Relaxed point defects in SnPbTi2Pt2 (P-4m2)

Each is one defect in a periodic cell, named by the atoms that it adds and removes. Nearby atoms may have rearranged, and its site needn't be the most stable one. Unless it was free, the lattice is the bulk crystal's, which may come from another functional.

One interstitial H atom (HPb8Pt16Sn8Ti16, charge +1), loosely relaxed in r2SCAN+rVV10:
49
Lattice="0 8.7913 -6.2229 8.7913 0 -6.2229 -8.7913 0 -6.2229" pbc="T T T"
Ti 0.016 4.399 -15.54
Pb -2.19 6.601 -15.533
Pb 2.224 6.602 -15.532
Ti 0.015 8.786 -15.535
Pt -2.188 4.404 -13.927
Pt 2.222 4.405 -13.926
H 0.053 2.199 -12.583
Sn -4.388 4.407 -12.431
Sn 4.424 4.408 -12.428
Sn 0.016 4.509 -12.442
Ti -6.565 6.585 -12.426
Ti -2.196 6.617 -12.426
Ti 2.226 6.616 -12.425
Ti 6.595 6.587 -12.426
Pt 0.014 2.206 -10.981
Pt -4.38 6.601 -10.928
Pt 0.013 6.63 -10.898
Pt 4.411 6.601 -10.925
Ti -4.381 0.008 -9.319
Ti 4.411 0.008 -9.32
Pb -6.577 2.206 -9.317
Pb -2.175 2.206 -9.335
Pb 2.208 2.205 -9.336
Pb 6.61 2.205 -9.317
Ti -4.381 4.402 -9.32
Ti 0.014 4.414 -9.313
Ti 4.41 4.402 -9.318
Pb -2.192 6.602 -9.309
Pb 2.22 6.601 -9.311
Pt -6.571 0.006 -7.706
Pt -2.176 0.015 -7.718
Pt 2.207 0.016 -7.717
Pt 6.601 0.008 -7.702
Pt -2.176 4.394 -7.717
Pt 2.208 4.396 -7.717
Sn -4.371 0.004 -6.208
Sn 0.015 0.013 -6.206
Sn 4.4 0.005 -6.206
Ti -6.514 2.207 -6.228
Ti -2.176 2.205 -6.208
Ti 2.207 2.205 -6.209
Ti 6.55 2.206 -6.225
Sn 0.016 4.398 -6.206
Sn 0.015 8.69 -6.22
Pt -4.376 2.205 -4.707
Pt 0.016 2.205 -4.699
Pt 4.41 2.206 -4.708
Pt 0.017 6.571 -4.673
Ti 0.014 0.011 -3.095

One interstitial H atom (HPb8Pt16Sn8Ti16, charge -1), loosely relaxed in r2SCAN+rVV10:
49
Lattice="0 8.7913 -6.2229 8.7913 0 -6.2229 -8.7913 0 -6.2229" pbc="T T T"
Pb 2.168 6.65 -15.566
Pb -2.175 6.595 -15.546
Pt 2.221 4.429 -13.974
Pt -2.198 4.403 -13.95
Ti 2.204 2.242 -12.456
Sn 4.404 4.423 -12.451
Sn 0.015 4.464 -12.488
Ti 2.217 6.626 -12.455
Ti -2.176 2.215 -12.444
Sn -4.388 4.412 -12.447
Ti -2.203 6.627 -12.443
Ti 6.613 6.615 -12.446
Pt 0.025 2.295 -10.989
Pt 0.008 6.631 -10.95
Pt -4.398 6.603 -10.934
Pt 4.418 6.608 -10.932
H -1.537 0.018 -10.449
Ti -0.183 0.035 -9.488
Ti 0.021 4.423 -9.365
Ti -4.368 0.017 -9.336
Ti 4.399 0.017 -9.327
Pb -6.578 2.219 -9.345
Pb -2.183 2.241 -9.324
Pb 2.184 2.177 -9.333
Pb 6.599 2.217 -9.342
Ti -4.392 4.425 -9.338
Ti 4.395 4.409 -9.343
Pb -2.189 6.616 -9.341
Pb 2.208 6.617 -9.344
Pt 2.221 4.408 -7.75
Pt -6.584 0.022 -7.743
Pt -2.247 0.023 -7.68
Pt 2.273 0.012 -7.687
Pt 6.62 0.021 -7.737
Pt -2.196 4.429 -7.728
Sn 0.016 0.021 -6.276
Sn 0.018 4.367 -6.263
Sn -8.767 0.02 -6.234
Sn -4.427 0.02 -6.196
Sn 4.445 0.022 -6.202
Ti -2.201 2.206 -6.22
Ti 2.217 2.207 -6.228
Ti 2.203 6.594 -6.233
Pt 0.02 6.538 -4.775
Pt -4.396 2.23 -4.72
Pt 0.009 2.199 -4.723
Pt 4.417 2.224 -4.713
Ti 0.006 0.021 -3.13
Ti 0.017 4.408 -3.141

One interstitial H atom (HPb8Pt16Sn8Ti16, atomic moments summing to 0.8 μB), loosely relaxed in r2SCAN+rVV10:
49
Lattice="0 8.7913 -6.2229 8.7913 0 -6.2229 -8.7913 0 -6.2229" pbc="T T T"
Pb -2.181 6.603 -15.555
Pb 2.191 6.638 -15.56
Pt -2.198 4.406 -13.954
Pt 2.211 4.423 -13.974
Ti -2.177 2.228 -12.453
Ti 2.203 2.231 -12.464
Sn -4.393 4.412 -12.454
Sn 4.398 4.422 -12.455
Sn 0.01 4.45 -12.482
Ti 2.209 6.616 -12.455
Ti -2.204 6.615 -12.446
Pt 0.026 2.274 -10.977
Pt 0.003 6.625 -10.952
Pt -4.4 6.605 -10.944
Pt 4.412 6.611 -10.94
H -1.469 0.046 -10.422
Ti -0.091 0.023 -9.418
Ti 0.009 4.424 -9.358
Ti -4.383 0.018 -9.33
Ti 4.402 0.017 -9.339
Pb -6.585 2.217 -9.349
Pb -2.183 2.229 -9.33
Pb 2.199 2.19 -9.331
Pb 6.593 2.217 -9.344
Ti -4.398 4.42 -9.347
Ti 4.393 4.414 -9.347
Pb -2.195 6.619 -9.344
Pb 2.203 6.618 -9.349
Pt 2.209 4.411 -7.752
Pt -6.585 0.021 -7.743
Pt -2.226 0.02 -7.692
Pt 2.244 0.016 -7.708
Pt 6.615 0.022 -7.733
Pt -2.198 4.428 -7.732
Sn 0.023 0.02 -6.254
Sn 0.01 4.382 -6.256
Sn -8.772 0.018 -6.228
Sn -4.418 0.02 -6.208
Sn 4.432 0.022 -6.211
Ti -2.203 2.214 -6.225
Ti 2.209 2.217 -6.228
Ti -2.184 6.605 -6.233
Ti 2.2 6.599 -6.239
Pt 0.021 6.558 -4.757
Pt -4.399 2.227 -4.726
Pt 0.001 2.205 -4.728
Pt 4.414 2.222 -4.719
Ti 0.001 0.021 -3.126
Ti 0.009 4.405 -3.136
